Relaxed structures: Pm-3m KMnF3(100) on Fm-3m AgBr(100)

1 cell of KMnF3(100) on 2 of AgBr(100), with [01-1] along [001]; the film is strained by −2.3% and −2.3% in the plane and +2.2% along its normal. The learned potential PET-MAD placed the film on the substrate, for up to three pairs of terminations. DFT then relaxed up to 6 Å on each side of the interface, with the rest of the substrate held and the rest of the film rigid, and the same atoms of each slab alone.

The interface (16 Ag, 16 Br, 30 F, 10 K and 10 Mn atoms), relaxed in r2SCAN+rVV10:
82
Lattice="4.0586 4.0586 0 -4.0586 4.0586 0 0 0 56" pbc="T T F"
Br -0.004 0.018 7.422
Br -0.004 4.076 7.422
Ag -2.031 2.046 7.72
Ag 2.028 2.046 7.72
Ag 0.006 0.01 10.28
Ag 0.006 4.068 10.28
Br -2.023 2.041 10.495
Br 2.035 2.041 10.495
Br 0 0 13.312
Ag -2.029 2.029 13.312
Ag 2.029 2.029 13.312
Br 0 4.059 13.312
Ag 0 0 16.182
Br -2.029 2.029 16.182
Br 2.029 2.029 16.182
Ag 0 4.059 16.182
Br 0 0 19.052
Ag -2.029 2.029 19.052
Ag 2.029 2.029 19.052
Br 0 4.059 19.052
Ag 0 0 21.922
Br -2.029 2.029 21.922
Br 2.029 2.029 21.922
Ag 0 4.059 21.922
Ag -2.016 6.074 24.695
Ag 2.042 6.071 24.695
Br 0.011 4.044 24.808
Br 0.013 8.103 24.808
Br -2.014 6.072 27.512
Br 2.044 6.066 27.512
Ag -4.04 4.039 27.869
Ag 0.014 4.038 27.869
F 0.024 1.548 30.197
F -1.547 4.033 30.191
F 1.603 4.034 30.206
Mn -2.006 6.063 30.181
Mn 2.053 6.063 30.181
F 0.024 6.516 30.2
F -2.004 2.009 32.273
K 0.023 4.033 32.323
F -2.006 6.056 32.273
K 0.023 8.091 32.323
Mn -2.004 2.003 34.386
F 0.025 2.046 34.398
F -2.047 4.032 34.401
F 2.097 4.032 34.394
F 0.025 6.019 34.397
Mn -2.004 6.061 34.386
F -2.004 2.003 36.498
K -4.033 4.032 36.498
K 0.026 4.032 36.498
F -2.004 6.062 36.498
Mn -2.004 2.003 38.621
F 0.026 2.003 38.621
F -2.004 4.032 38.621
F 2.055 4.032 38.621
Mn -2.004 6.062 38.621
F 0.026 6.062 38.621
F -2.004 2.003 40.743
K -4.033 4.032 40.743
K 0.026 4.032 40.743
F -2.004 6.062 40.743
Mn -2.004 2.003 42.866
F 0.026 2.003 42.866
F -2.004 4.032 42.866
F 2.055 4.032 42.866
Mn -2.004 6.062 42.866
F 0.026 6.062 42.866
K 0.024 4.03 44.831
K 0.024 8.089 44.829
F -2.005 6.059 44.874
F 2.055 6.06 44.875
F 0.023 2 46.847
F -2.006 4.032 46.848
F 2.052 4.032 46.846
F 0.023 6.059 46.846
Mn -2.007 6.061 46.895
Mn 2.052 6.061 46.895
K 0.026 4.032 48.698
K 0.023 8.089 48.697
F -2.008 6.061 48.876
F 2.05 6.059 48.877

The strained slab of Pm-3m KMnF3(100) alone (30 F, 10 K and 10 Mn atoms), relaxed in r2SCAN+rVV10:
50
Lattice="4.0586 4.0586 0 -4.0586 4.0586 0 0 0 32" pbc="T T F"
Mn -2 2.005 6.543
F 0.029 2.006 6.547
F -2.001 4.034 6.544
F 2.059 4.035 6.546
Mn -2 6.064 6.543
F 0.029 6.063 6.544
F -2.001 2.006 8.614
K -4.03 4.035 8.584
K 0.029 4.035 8.583
F -1.999 6.063 8.614
Mn -1.999 2.005 10.727
F 0.03 1.995 10.722
F -1.989 4.034 10.724
F 2.049 4.034 10.722
Mn -1.999 6.064 10.726
F 0.03 6.074 10.724
F -1.998 2.005 12.835
K -4.028 4.034 12.835
K 0.031 4.034 12.835
F -1.998 6.063 12.835
Mn -1.998 2.005 14.958
F 0.031 2.005 14.958
F -1.998 4.034 14.958
F 2.06 4.034 14.958
Mn -1.998 6.063 14.958
F 0.031 6.063 14.958
F -1.998 2.005 17.081
K -4.028 4.034 17.081
K 0.031 4.034 17.081
F -1.998 6.063 17.081
Mn -1.998 2.005 19.204
F 0.031 2.005 19.204
F -1.998 4.034 19.204
F 2.06 4.034 19.204
Mn -1.998 6.063 19.204
F 0.031 6.063 19.204
F -1.999 2.003 21.212
K -4.029 4.032 21.166
K 0.029 4.032 21.168
F -1.999 6.061 21.211
Mn -2.002 2.004 23.233
F 0.028 2.002 23.185
F -2.001 4.034 23.185
F 2.058 4.034 23.183
Mn -2.001 6.063 23.233
F 0.029 6.061 23.184
K -4.03 4.032 25.035
K 0.031 4.034 25.035
F -2.003 6.063 25.214
F 2.055 6.06 25.214

The interface (16 Ag, 16 Br, 30 F, 10 K and 10 Mn atoms), relaxed in r2SCAN+rVV10:
82
Lattice="4.0586 4.0586 0 -4.0586 4.0586 0 0 0 56" pbc="T T F"
Br -0.004 0.018 7.273
Br -0.004 4.076 7.273
Ag -2.031 2.046 7.572
Ag 2.028 2.046 7.572
Ag 0.006 0.01 10.131
Ag 0.006 4.068 10.131
Br -2.023 2.041 10.346
Br 2.035 2.041 10.346
Br 0 0 13.164
Ag -2.029 2.029 13.164
Ag 2.029 2.029 13.164
Br 0 4.059 13.164
Ag 0 0 16.033
Br -2.029 2.029 16.033
Br 2.029 2.029 16.033
Ag 0 4.059 16.033
Br 0 0 18.903
Ag -2.029 2.029 18.903
Ag 2.029 2.029 18.903
Br 0 4.059 18.903
Ag 0 0 21.773
Br -2.029 2.029 21.773
Br 2.029 2.029 21.773
Ag 0 4.059 21.773
Ag -1.977 2.028 24.593
Ag -1.983 6.089 24.593
Br -4.014 4.058 24.658
Br 0.044 4.059 24.658
Br -1.98 2.031 27.423
Br -1.982 6.089 27.423
Ag -4.01 4.059 27.602
Ag 0.049 4.061 27.602
F -4.008 4.061 30.173
F 0.055 4.067 30.173
K -1.978 2.036 30.473
K -1.975 6.095 30.474
Mn -4.005 4.066 32.278
Mn 0.054 4.066 32.278
F 0.054 2.037 32.35
F -1.975 4.065 32.35
F 2.083 4.065 32.356
F 0.054 6.095 32.355
K -1.972 2.037 34.426
F -4.001 4.068 34.396
F 0.054 4.065 34.396
K -1.973 6.096 34.426
F 0.057 2.038 36.504
Mn -4.002 4.067 36.504
F -1.972 4.067 36.504
Mn 0.057 4.067 36.504
F 2.086 4.067 36.504
F 0.057 6.096 36.504
K -1.972 2.038 38.627
F -4.002 4.067 38.627
F 0.057 4.067 38.627
K -1.972 6.096 38.627
F 0.057 2.038 40.75
Mn -4.002 4.067 40.75
F -1.972 4.067 40.75
Mn 0.057 4.067 40.75
F 2.086 4.067 40.75
F 0.057 6.096 40.75
K -1.972 2.038 42.872
F -4.002 4.067 42.872
F 0.057 4.067 42.872
K -1.972 6.096 42.872
F 0.057 2.039 44.875
Mn -4.004 4.068 44.869
F -1.974 4.063 44.876
Mn 0.055 4.068 44.869
F 2.084 4.07 44.876
F 0.051 6.098 44.874
K -1.974 2.044 46.938
F -4.005 4.065 46.876
F 0.052 4.067 46.876
K -1.973 6.097 46.941
F 0.051 2.044 48.922
Mn -4.007 4.069 48.857
F -1.981 4.069 48.92
Mn 0.052 4.069 48.857
F 2.085 4.069 48.92
F 0.05 6.095 48.923

The strained slab of Pm-3m KMnF3(100) alone (30 F, 10 K and 10 Mn atoms), relaxed in r2SCAN+rVV10:
50
Lattice="4.0586 4.0586 0 -4.0586 4.0586 0 0 0 32" pbc="T T F"
F -4.008 4.066 6.518
F 0.051 4.066 6.518
K -1.978 2.037 6.743
K -1.978 6.095 6.743
Mn -4.006 4.067 8.601
Mn 0.052 4.067 8.601
F 0.052 2.037 8.678
F -1.977 4.066 8.678
F 2.081 4.066 8.678
F 0.052 6.096 8.678
F -4.004 4.068 10.71
F 0.055 4.068 10.71
K -1.974 2.039 10.753
K -1.974 6.097 10.753
F 0.058 2.04 12.795
Mn -4 4.07 12.795
F -1.971 4.07 12.795
Mn 0.058 4.07 12.795
F 2.088 4.07 12.795
F 0.058 6.099 12.795
K -1.971 2.04 14.918
F -4 4.07 14.918
F 0.058 4.07 14.918
K -1.971 6.099 14.918
F 0.058 2.04 17.04
Mn -4 4.07 17.04
F -1.971 4.07 17.04
Mn 0.058 4.07 17.04
F 2.088 4.07 17.04
F 0.058 6.099 17.04
K -1.971 2.04 19.163
F -4 4.07 19.163
F 0.058 4.07 19.163
K -1.971 6.099 19.163
F 0.059 2.041 21.166
Mn -4.003 4.071 21.159
F -1.973 4.066 21.167
Mn 0.056 4.071 21.16
F 2.086 4.072 21.167
F 0.052 6.1 21.165
K -1.973 2.047 23.229
F -4.003 4.068 23.167
F 0.054 4.069 23.166
K -1.971 6.1 23.232
Mn -4.005 4.072 25.148
Mn 0.054 4.072 25.147
F 0.053 2.046 25.213
F -1.979 4.071 25.211
F 2.087 4.071 25.21
F 0.051 6.097 25.214
